Relaxed structures from a DFT study of an O dangling bond (backed by one Hf) near the interface of amorphous HfO2 on monolayer WS2

They can include metastable forms and reference structures, such as a clean host or a free molecule. Learned potentials proposed many of the starting structures, and made any amorphous part.

A reaction's end (H10Hf46O96S32W16), relaxed in r2SCAN+rVV10:
200
Lattice="12.6808 0 0 0 10.9819 0 0 0 19.6542" pbc="T T T"
S 0.96 1.119 1.493
S 4.14 1.136 1.498
S 7.323 1.139 1.514
S 2.541 3.873 1.477
S 5.72 3.885 1.487
S 8.905 3.895 1.521
S 12.048 3.889 1.485
S 0.964 6.638 1.485
S 4.126 6.627 1.491
S 7.324 6.644 1.525
S 10.478 6.647 1.512
S 2.553 9.384 1.49
S 5.729 9.377 1.529
S 12.059 9.391 1.508
S 10.483 1.142 1.558
S 8.888 9.401 1.574
W 0.961 2.963 3.034
W 2.549 5.7 3.049
W 2.551 0.226 3.065
W 5.723 0.229 3.077
W 8.889 0.246 3.116
W 12.08 0.22 3.092
W 4.127 2.975 3.06
W 7.303 2.98 3.06
W 10.487 2.993 3.087
W 5.716 5.712 3.059
W 8.899 5.725 3.082
W 12.071 5.722 3.056
W 0.973 8.462 3.056
W 4.133 8.46 3.056
W 7.293 8.461 3.098
W 10.496 8.464 3.086
S 0.981 1.15 4.632
S 4.133 1.145 4.629
S 2.536 3.878 4.608
S 5.704 3.891 4.625
S 8.882 3.896 4.644
S 12.089 3.909 4.62
S 0.984 6.627 4.617
S 4.127 6.619 4.611
S 7.296 6.622 4.637
S 10.493 6.628 4.64
S 2.556 9.371 4.627
S 8.89 9.361 4.641
S 12.088 9.365 4.633
S 7.286 1.165 4.655
S 10.496 1.164 4.663
S 5.701 9.376 4.651
H 3.929 4.681 6.176
H 8.989 10.138 6.709
H 11.354 7.498 7.007
O 2.52 2.063 7.185
H 9.076 3.425 7.185
H 5.823 6.786 7.316
O 12.047 10.705 7.287
O 12.136 2.61 7.352
O 12.228 7.563 7.413
O 9.272 10.773 7.378
Hf 10.829 1.202 7.526
O 1.641 4.854 7.612
O 3.808 6.796 7.645
H 6.135 4.866 7.743
O 6.601 6.362 7.717
O 5.608 4.007 7.876
O 4.417 9.885 7.873
O 9.036 2.855 7.973
O 2.024 9.865 8.038
Hf 3.663 4.844 8.062
Hf 3.213 0.621 8.341
O 5.315 1.204 8.287
Hf 1.135 2.915 8.322
O 11.156 5.005 8.417
O 7.646 9.044 8.504
Hf 0.098 9.342 8.46
Hf 0.206 5.902 8.604
Hf 3.364 8.323 8.738
Hf 6.817 2.581 8.762
Hf 6.078 10.284 8.905
O 1.407 7.583 9.097
O 7.638 0.718 9.283
O 1.185 1.211 9.337
O 10.574 0.762 9.443
O 3.155 3.294 9.449
O 9.218 6.483 9.431
Hf 7.327 7.156 9.399
Hf 9.21 10.099 9.428
O 10.813 8.893 9.455
O 7.587 4.484 9.614
Hf 9.715 4.44 9.668
O 5.4 8.18 9.654
O 0.833 4.317 10.005
O 3.719 5.712 10.102
O 3.306 0.23 10.34
O 0.564 9.759 10.409
O 12.272 6.602 10.469
O 6.08 2.587 10.581
O 11.269 3.253 10.606
O 5.938 10.654 10.841
O 3.158 8.352 10.863
O 8.514 8.572 10.861
O 8.689 2.696 10.979
Hf 10.321 7.407 10.979
Hf 1.3 0.587 11.224
O 6.624 6.324 11.166
Hf 0.987 7.968 11.234
Hf 10.448 1.617 11.321
Hf 2.917 4.129 11.284
O 8.998 10.967 11.342
O 10.352 5.391 11.419
Hf 4.689 6.949 11.371
Hf 7.244 1.137 11.507
Hf 6.911 4.252 11.592
Hf 12.305 4.751 11.68
Hf 4.165 10.225 11.884
O 1.591 5.633 11.974
O 1.888 2.399 12.072
O 12.165 0.826 12.222
O 4.93 4.482 12.192
O 11.735 8.328 12.154
O 5.375 8.655 12.505
O 2.216 10.343 12.54
Hf 8.369 9.367 12.796
O 8.294 4.764 13.048
O 9.389 7.47 13.011
O 4.68 0.676 13.078
O 6.952 2.546 13.062
O 1.589 8 13.094
O 3.852 6.676 13.241
O 9.912 1.784 13.293
O 7.293 10.978 13.258
O 12.424 3.664 13.39
O 10.067 9.907 13.548
O 2.868 4.147 13.633
O 12.29 6.234 13.675
Hf 1.89 6.173 14.03
Hf 1.46 2.696 14.146
Hf 11.17 8.031 14.101
Hf 11.294 0.455 14.162
O 6.126 6.052 14.216
Hf 8.654 3.114 14.305
Hf 4.71 4.59 14.435
Hf 8.167 6.37 14.421
Hf 5.169 7.878 14.373
O 7.323 8.407 14.433
Hf 1.727 9.557 14.426
Hf 6.001 0.983 14.493
O 12.363 9.684 14.585
O 1.843 0.651 14.69
O 3.678 9.194 14.873
O 4.892 2.622 15.12
Hf 11.677 4.874 15.204
O 10.106 6.261 15.161
O 1.05 4.656 15.343
O 12.562 1.857 15.361
O 1.491 7.63 15.425
O 10.304 3.36 15.476
O 7.933 4.621 15.534
O 3.509 5.862 15.533
O 7.641 1.891 15.555
O 5.831 10.365 15.676
O 10.293 0.635 15.826
O 10.042 8.798 15.897
O 2.395 2.71 16.118
O 12.097 6.653 16.426
O 5.365 7.887 16.408
O 7.97 7.022 16.507
O 5.4 4.597 16.615
Hf 7.207 8.985 16.634
Hf 1.409 0.83 16.736
O 1.758 9.777 16.677
Hf 4.016 9.61 16.882
Hf 11.344 2.19 17.058
Hf 4.355 2.587 17.101
Hf 10.279 7.198 17.14
O 11.945 4.189 17.185
O 8.201 10.627 17.183
O 3.465 0.639 17.3
Hf 1.353 4.091 17.314
Hf 0.943 7.831 17.285
O 12.186 0.229 17.431
Hf 7.302 5.164 17.351
Hf 10.379 10.275 17.363
Hf 7.859 1.656 17.521
Hf 3.916 6.087 17.491
O 3.181 8.017 17.834
O 5.907 1.649 17.903
O 1.737 6.027 17.887
O 0.678 2.32 18.029
O 11.712 8.557 17.956
O 3.369 4.1 18.087
O 9.858 1.4 18.202
O 7.901 3.53 18.177
O 9.283 5.726 18.238
O 5.777 9.575 18.163
O 9.068 8.605 18.265
O 5.779 6.177 18.544
H 5.955 10.463 18.513
H 9.66 4.944 18.657
H 5.954 6.94 19.108
H 8.953 8.545 19.222

A reaction's end (H10Hf46O96S32W16), relaxed in r2SCAN+rVV10:
200
Lattice="12.6808 0 0 0 10.9819 0 0 0 19.6542" pbc="T T T"
S 2.624 4.048 1.442
S 5.821 4.059 1.439
S 1.055 6.815 1.438
S 4.221 6.816 1.448
S 2.646 9.567 1.443
S 1.049 1.292 1.459
S 4.229 1.313 1.45
S 7.42 1.313 1.464
S 10.583 1.321 1.519
S 9.007 4.063 1.478
S 12.14 4.059 1.45
S 7.418 6.821 1.463
S 10.574 6.814 1.461
S 5.825 9.566 1.482
S 8.991 9.585 1.511
S 12.156 9.57 1.458
W 2.645 0.405 3.025
W 5.817 0.41 3.03
W 1.043 3.131 3.005
W 4.225 3.146 3.004
W 7.407 3.149 3.012
W 2.638 5.887 2.997
W 5.818 5.896 3.002
W 8.99 5.9 3.03
W 12.165 5.896 3.014
W 1.067 8.639 3.009
W 7.393 8.638 3.04
W 10.591 8.637 3.029
W 4.228 8.652 3.011
W 8.986 0.419 3.066
W 12.171 0.391 3.056
W 10.581 3.162 3.056
S 2.609 4.042 4.537
S 4.228 6.825 4.548
S 1.069 1.316 4.6
S 4.229 1.327 4.586
S 7.385 1.336 4.607
S 10.58 1.325 4.63
S 5.825 4.062 4.553
S 8.976 4.075 4.601
S 12.176 4.083 4.591
S 1.078 6.805 4.573
S 7.391 6.805 4.586
S 10.58 6.804 4.587
S 8.989 9.532 4.583
S 12.179 9.528 4.586
S 2.648 9.551 4.583
S 5.806 9.559 4.6
H 4.278 4.599 6.284
H 3.959 5.285 6.294
H 9.015 10.127 6.716
H 11.321 7.472 7.004
O 2.555 2.099 7.239
H 9.067 3.436 7.192
O 12.112 2.604 7.337
O 11.974 10.701 7.263
O 12.205 7.557 7.382
O 9.223 10.791 7.383
H 6.386 5.427 7.546
Hf 10.78 1.217 7.562
O 6.767 6.321 7.623
O 1.682 4.824 7.663
O 3.706 6.696 7.786
O 5.44 3.91 7.948
O 4.383 9.861 7.855
O 9.011 2.837 7.956
O 1.973 9.866 8.004
O 5.266 1.141 8.31
Hf 1.092 2.909 8.345
Hf 3.187 0.605 8.358
Hf 3.682 4.763 8.377
O 11.099 5.032 8.377
Hf 0.041 9.338 8.428
O 7.639 8.999 8.515
Hf 0.189 5.878 8.612
Hf 6.711 2.614 8.733
Hf 3.311 8.323 8.703
Hf 6.054 10.238 8.9
O 1.349 7.596 9.098
O 7.592 0.685 9.303
O 1.121 1.187 9.333
Hf 7.289 7.073 9.323
O 10.79 8.867 9.446
Hf 9.178 10.074 9.443
O 10.546 0.742 9.464
O 9.201 6.466 9.464
O 3.054 3.218 9.636
O 7.581 4.443 9.627
O 5.383 8.154 9.636
Hf 9.704 4.431 9.653
O 0.652 4.299 9.919
O 3.804 5.558 10.269
O 3.246 0.218 10.362
O 0.502 9.773 10.384
O 12.29 6.582 10.51
O 6.048 2.562 10.59
O 11.209 3.213 10.619
O 3.128 8.336 10.811
O 5.864 10.615 10.834
O 8.52 8.555 10.89
O 8.649 2.667 11.047
Hf 10.302 7.375 10.985
Hf 1.252 0.572 11.218
O 6.575 6.256 11.152
Hf 0.945 8.018 11.219
Hf 4.702 7.031 11.338
Hf 10.401 1.587 11.354
O 10.348 5.364 11.417
O 8.974 10.94 11.361
Hf 7.204 1.086 11.483
Hf 3.07 3.997 11.521
Hf 6.944 4.189 11.614
Hf 12.299 4.695 11.677
Hf 4.117 10.235 11.913
O 1.615 5.397 12.027
O 12.133 0.792 12.244
O 1.889 2.323 12.15
O 11.719 8.317 12.174
O 5.001 4.238 12.368
O 5.313 8.647 12.546
O 2.138 10.26 12.519
Hf 8.357 9.316 12.807
O 9.378 7.414 13.031
O 4.614 0.674 13.112
O 6.969 2.451 13.097
O 8.306 4.702 13.082
O 1.602 7.899 13.068
O 3.856 6.573 13.172
O 7.222 10.89 13.228
O 9.9 1.721 13.339
O 12.396 3.597 13.416
O 10.045 9.856 13.578
O 12.284 6.175 13.675
O 2.901 4.036 13.75
Hf 1.901 6.093 14.025
Hf 11.158 7.962 14.109
Hf 11.277 0.388 14.178
Hf 1.429 2.618 14.19
O 6.128 5.98 14.24
Hf 8.64 3.042 14.334
Hf 8.157 6.312 14.438
Hf 5.121 7.767 14.38
O 7.288 8.341 14.435
Hf 1.704 9.473 14.421
Hf 6 0.921 14.497
Hf 4.756 4.485 14.505
O 12.349 9.61 14.604
O 1.817 0.566 14.713
O 3.659 9.129 14.877
O 4.899 2.526 15.201
Hf 11.671 4.804 15.2
O 10.095 6.186 15.174
O 12.545 1.783 15.397
O 1.048 4.592 15.363
O 1.48 7.557 15.414
O 10.29 3.295 15.51
O 3.555 5.871 15.513
O 7.627 1.816 15.592
O 7.908 4.553 15.558
O 5.814 10.328 15.708
O 10.284 0.564 15.854
O 10.021 8.73 15.916
O 2.369 2.619 16.159
O 12.091 6.592 16.42
O 5.352 7.83 16.405
O 7.957 6.958 16.518
Hf 7.191 8.923 16.618
O 5.39 4.534 16.655
O 1.741 9.698 16.684
Hf 1.379 0.747 16.761
Hf 4.002 9.541 16.885
Hf 11.321 2.126 17.081
Hf 10.274 7.127 17.144
Hf 4.332 2.482 17.156
O 11.931 4.129 17.198
O 8.184 10.552 17.215
Hf 1.332 4.017 17.333
Hf 0.932 7.76 17.279
O 3.438 0.556 17.35
Hf 7.295 5.103 17.372
Hf 10.36 10.204 17.386
O 12.167 0.156 17.467
Hf 3.908 6.024 17.49
Hf 7.838 1.583 17.558
O 3.172 7.949 17.843
O 1.731 5.957 17.887
O 5.891 1.577 17.978
O 11.709 8.481 17.969
O 0.647 2.251 18.057
O 3.356 4.034 18.096
O 9.837 1.328 18.23
O 7.89 3.466 18.201
O 5.767 9.472 18.17
O 9.278 5.665 18.255
O 9.067 8.524 18.285
O 5.772 6.155 18.549
H 5.955 10.352 18.535
H 9.659 4.87 18.647
H 5.938 6.994 18.998
H 8.95 8.393 19.231

A reaction's end (H10Hf46O96S32W16), relaxed in HSE06+D3(BJ):
200
Lattice="12.6808 0 0 0 10.9819 0 0 0 19.6542" pbc="T T T"
S 1.352 1.342 1.527
S 4.504 1.348 1.534
S 7.673 1.346 1.51
S 10.867 1.35 1.531
S 2.929 4.084 1.545
S 6.087 4.088 1.517
S 9.28 4.079 1.512
S 12.457 4.076 1.511
S 1.362 6.835 1.507
S 7.674 6.838 1.503
S 10.865 6.826 1.483
S 4.497 6.853 1.546
S 2.944 9.595 1.523
S 6.092 9.59 1.54
S 9.273 9.601 1.525
S 12.462 9.592 1.491
W 9.27 5.923 3.04
W 12.454 5.917 3.044
W 10.879 8.66 3.031
W 2.926 0.432 3.089
W 6.096 0.435 3.081
W 9.263 0.443 3.063
W 12.449 0.421 3.071
W 1.346 3.168 3.088
W 4.517 3.175 3.086
W 7.683 3.18 3.055
W 10.866 3.185 3.072
W 2.929 5.92 3.083
W 6.098 5.922 3.064
W 1.353 8.665 3.055
W 4.515 8.674 3.09
W 7.679 8.662 3.061
S 1.329 1.333 4.63
S 4.514 1.347 4.64
S 10.844 1.345 4.615
S 7.681 1.359 4.619
S 2.935 4.092 4.641
S 6.111 4.098 4.618
S 9.268 4.105 4.607
S 12.444 4.11 4.618
S 1.342 6.838 4.615
S 4.522 6.834 4.63
S 7.688 6.832 4.601
S 10.862 6.828 4.568
S 2.92 9.575 4.631
S 6.111 9.582 4.636
S 9.286 9.562 4.57
S 12.45 9.56 4.592
H 9.037 10.113 6.696
H 9.306 7.595 6.763
H 11.281 7.474 6.954
O 2.455 2.051 7.241
H 8.997 3.424 7.166
O 11.86 10.668 7.274
O 12.023 2.591 7.358
H 9.478 7.228 7.39
O 12.15 7.538 7.361
O 9.118 10.794 7.367
H 6.263 5.452 7.477
Hf 10.695 1.206 7.566
O 1.569 4.784 7.635
O 6.69 6.315 7.591
O 3.605 6.641 7.666
O 5.299 3.907 7.821
O 4.277 9.819 7.847
O 8.923 2.831 7.927
O 1.877 9.798 7.979
Hf 3.063 0.543 8.339
O 5.139 1.118 8.281
Hf 3.567 4.753 8.309
Hf 1.013 2.877 8.352
O 10.971 5.039 8.367
Hf 12.627 9.306 8.421
O 7.523 9.004 8.522
Hf 0.076 5.846 8.588
Hf 6.558 2.617 8.686
Hf 3.222 8.247 8.655
Hf 5.944 10.243 8.872
O 1.264 7.54 9.09
O 7.469 0.698 9.272
O 1.028 1.14 9.319
Hf 7.161 7.074 9.295
O 10.675 8.848 9.427
Hf 9.074 10.068 9.428
O 10.439 0.729 9.461
O 9.061 6.436 9.481
O 2.937 3.227 9.606
O 7.459 4.391 9.593
Hf 9.585 4.415 9.638
O 5.262 8.102 9.599
O 0.533 4.276 9.902
O 3.688 5.554 10.198
O 3.142 0.194 10.344
O 0.415 9.728 10.376
O 12.176 6.563 10.476
O 5.927 2.554 10.553
O 11.083 3.205 10.608
O 3.031 8.303 10.78
O 5.764 10.585 10.805
O 8.429 8.553 10.881
Hf 10.194 7.362 10.966
O 8.533 2.657 11.055
O 6.459 6.231 11.107
Hf 1.151 0.542 11.21
Hf 0.854 7.968 11.201
Hf 10.285 1.579 11.347
Hf 4.585 6.991 11.323
O 8.854 10.939 11.335
O 10.244 5.354 11.403
Hf 7.082 1.081 11.453
Hf 2.942 3.997 11.484
Hf 6.827 4.171 11.588
Hf 12.183 4.684 11.654
Hf 4.017 10.209 11.884
O 1.502 5.414 11.991
O 1.784 2.313 12.122
O 12.026 0.783 12.221
O 11.619 8.277 12.151
O 4.876 4.253 12.322
O 5.198 8.614 12.515
O 2.052 10.25 12.508
Hf 8.256 9.314 12.791
O 9.268 7.414 13.019
O 4.532 0.647 13.074
O 6.85 2.446 13.07
O 8.177 4.698 13.066
O 1.508 7.89 13.052
O 3.754 6.552 13.169
O 7.12 10.887 13.201
O 9.8 1.712 13.326
O 12.301 3.599 13.39
O 9.947 9.848 13.55
O 2.782 4.036 13.711
O 12.187 6.17 13.681
Hf 1.781 6.083 14.009
Hf 11.05 7.962 14.082
Hf 11.177 0.38 14.161
Hf 1.321 2.613 14.166
O 6.02 5.977 14.227
Hf 8.535 3.04 14.309
Hf 8.054 6.307 14.428
Hf 5.02 7.764 14.359
O 7.179 8.334 14.417
Hf 1.602 9.46 14.405
Hf 5.896 0.915 14.469
Hf 4.636 4.492 14.473
O 12.249 9.605 14.561
O 1.701 0.553 14.693
O 3.555 9.113 14.863
O 4.79 2.525 15.166
Hf 11.566 4.801 15.197
O 10 6.201 15.161
O 0.94 4.572 15.345
O 12.44 1.778 15.37
O 1.352 7.548 15.396
O 10.186 3.295 15.478
O 7.818 4.556 15.541
O 3.433 5.846 15.5
O 7.523 1.813 15.562
O 5.706 10.32 15.688
O 10.187 0.558 15.836
O 9.955 8.726 15.904
O 2.263 2.605 16.132
O 5.237 7.826 16.389
O 11.988 6.543 16.46
O 7.847 6.963 16.507
O 5.287 4.531 16.625
Hf 7.062 8.923 16.61
Hf 1.284 0.736 16.738
O 1.647 9.684 16.665
Hf 3.888 9.521 16.872
Hf 11.225 2.103 17.059
Hf 4.233 2.471 17.124
Hf 10.18 7.133 17.14
O 11.832 4.091 17.18
O 8.079 10.538 17.188
O 3.339 0.548 17.325
Hf 1.226 3.996 17.314
Hf 0.832 7.736 17.268
O 12.07 0.145 17.435
Hf 7.203 5.092 17.356
Hf 10.263 10.2 17.373
Hf 7.748 1.574 17.529
Hf 3.802 5.998 17.471
O 3.061 7.925 17.828
O 5.803 1.587 17.945
O 1.637 5.931 17.874
O 0.553 2.226 18.033
O 11.622 8.474 17.959
O 3.25 4.01 18.069
O 9.742 1.295 18.212
O 7.82 3.456 18.164
O 5.642 9.477 18.165
O 9.169 5.676 18.252
O 8.987 8.535 18.287
O 5.669 6.101 18.543
H 5.822 10.357 18.519
H 9.54 4.888 18.655
H 5.83 6.878 19.081
H 8.888 8.412 19.231

A reaction's end (H10Hf46O96S32W16), relaxed in HSE06+D3(BJ):
200
Lattice="12.6808 0 0 0 10.9819 0 0 0 19.6542" pbc="T T T"
S 1.34 1.38 1.521
S 4.493 1.386 1.528
S 7.662 1.383 1.507
S 10.855 1.388 1.528
S 2.917 4.12 1.539
S 6.077 4.122 1.512
S 9.268 4.114 1.511
S 12.443 4.112 1.507
S 1.349 6.872 1.5
S 4.486 6.889 1.538
S 7.664 6.873 1.497
S 10.852 6.861 1.478
S 2.932 9.633 1.514
S 6.081 9.629 1.532
S 9.261 9.639 1.518
S 12.449 9.63 1.484
W 9.258 5.958 3.037
W 12.442 5.954 3.039
W 1.342 8.702 3.047
W 10.867 8.697 3.024
W 2.914 0.47 3.082
W 6.084 0.472 3.076
W 9.252 0.479 3.059
W 12.438 0.457 3.066
W 1.334 3.205 3.083
W 4.505 3.212 3.081
W 7.67 3.216 3.054
W 10.854 3.221 3.071
W 2.916 5.956 3.075
W 6.087 5.956 3.057
W 4.504 8.713 3.08
W 7.667 8.699 3.054
S 1.318 1.37 4.625
S 4.502 1.384 4.634
S 7.669 1.394 4.616
S 10.834 1.379 4.613
S 2.923 4.129 4.634
S 6.097 4.136 4.617
S 9.256 4.141 4.605
S 12.434 4.147 4.615
S 1.331 6.875 4.608
S 4.51 6.872 4.615
S 7.676 6.869 4.595
S 10.851 6.866 4.563
S 2.909 9.613 4.623
S 6.098 9.618 4.629
S 9.274 9.597 4.564
S 12.439 9.595 4.585
H 9.035 10.126 6.696
H 9.294 7.588 6.756
H 11.289 7.464 6.955
O 2.463 2.026 7.244
H 9.02 3.423 7.164
H 5.661 6.536 7.31
O 11.875 10.664 7.282
O 12.044 2.588 7.354
H 9.474 7.231 7.386
O 12.159 7.527 7.362
O 9.133 10.804 7.367
Hf 10.712 1.209 7.57
O 1.597 4.777 7.64
O 6.574 6.437 7.61
O 3.719 6.631 7.666
O 5.241 3.804 7.822
O 8.951 2.831 7.925
O 4.289 9.788 7.851
O 1.891 9.772 7.98
Hf 3.075 0.519 8.338
O 5.14 1.087 8.292
Hf 3.587 4.723 8.323
Hf 1.032 2.861 8.357
O 10.977 5.028 8.359
Hf 12.637 9.294 8.419
O 7.536 9.023 8.528
Hf 0.085 5.827 8.582
Hf 6.553 2.623 8.68
Hf 3.239 8.226 8.666
Hf 5.951 10.24 8.886
O 1.292 7.508 9.08
O 7.476 0.696 9.28
O 1.03 1.123 9.322
Hf 7.175 7.094 9.321
O 10.68 8.844 9.424
Hf 9.082 10.075 9.426
O 10.45 0.731 9.463
O 9.064 6.429 9.454
O 2.935 3.212 9.62
O 7.464 4.384 9.587
Hf 9.589 4.404 9.628
O 5.277 8.104 9.628
O 0.535 4.266 9.9
O 3.698 5.542 10.207
O 3.147 0.172 10.344
O 0.43 9.704 10.374
O 12.182 6.556 10.462
O 5.932 2.551 10.556
O 11.088 3.2 10.609
O 3.038 8.284 10.785
O 5.773 10.582 10.82
O 8.426 8.539 10.874
Hf 10.202 7.357 10.954
O 8.542 2.654 11.061
O 6.468 6.222 11.123
Hf 1.157 0.525 11.213
Hf 0.869 7.944 11.198
Hf 4.594 6.973 11.339
O 8.864 10.93 11.337
Hf 10.292 1.574 11.352
O 10.246 5.352 11.391
Hf 7.092 1.078 11.452
Hf 2.948 3.986 11.492
Hf 6.835 4.163 11.586
Hf 12.184 4.678 11.651
Hf 4.025 10.197 11.89
O 1.506 5.409 11.989
O 1.791 2.296 12.125
O 11.623 8.259 12.145
O 12.031 0.769 12.222
O 4.881 4.249 12.328
O 5.204 8.603 12.522
O 2.059 10.237 12.512
Hf 8.258 9.305 12.789
O 9.27 7.405 13.014
O 4.531 0.634 13.085
O 6.854 2.439 13.073
O 8.185 4.689 13.068
O 1.508 7.878 13.054
O 3.757 6.545 13.181
O 7.128 10.881 13.203
O 9.806 1.702 13.33
O 12.305 3.59 13.386
O 9.95 9.835 13.548
O 2.784 4.026 13.713
O 12.19 6.159 13.682
Hf 1.783 6.071 14.013
Hf 11.05 7.951 14.076
Hf 11.181 0.367 14.162
Hf 1.323 2.6 14.166
O 6.023 5.969 14.234
Hf 8.538 3.03 14.31
Hf 8.058 6.297 14.427
Hf 5.027 7.758 14.367
O 7.186 8.325 14.419
Hf 1.605 9.448 14.407
Hf 5.901 0.905 14.47
Hf 4.64 4.483 14.478
O 12.252 9.591 14.559
O 1.701 0.54 14.695
O 3.557 9.1 14.869
O 4.795 2.516 15.169
Hf 11.569 4.791 15.198
O 10.005 6.193 15.16
O 0.941 4.559 15.345
O 12.442 1.768 15.37
O 1.355 7.536 15.399
O 10.19 3.286 15.48
O 7.822 4.547 15.543
O 3.431 5.828 15.508
O 7.527 1.804 15.566
O 5.712 10.307 15.688
O 10.19 0.546 15.837
O 9.957 8.717 15.906
O 2.267 2.593 16.132
O 5.243 7.816 16.395
O 11.992 6.529 16.465
O 7.852 6.953 16.508
O 5.291 4.52 16.63
Hf 7.068 8.914 16.613
Hf 1.288 0.724 16.739
O 1.649 9.672 16.668
Hf 3.892 9.509 16.876
Hf 11.228 2.093 17.059
Hf 4.237 2.459 17.125
Hf 10.184 7.123 17.139
O 11.836 4.079 17.181
O 8.083 10.53 17.192
O 3.342 0.536 17.327
Hf 1.23 3.984 17.314
Hf 0.835 7.723 17.271
O 12.073 0.135 17.436
Hf 7.207 5.084 17.357
Hf 10.266 10.19 17.376
Hf 7.752 1.566 17.532
Hf 3.804 5.984 17.476
O 3.064 7.912 17.831
O 5.806 1.575 17.947
O 1.64 5.919 17.879
O 0.557 2.215 18.034
O 11.626 8.463 17.96
O 3.253 3.996 18.072
O 9.746 1.286 18.214
O 7.823 3.447 18.168
O 5.647 9.468 18.167
O 9.173 5.668 18.253
O 8.99 8.525 18.289
O 5.672 6.093 18.546
H 5.827 10.349 18.518
H 9.543 4.881 18.658
H 5.833 6.875 19.077
H 8.884 8.393 19.231
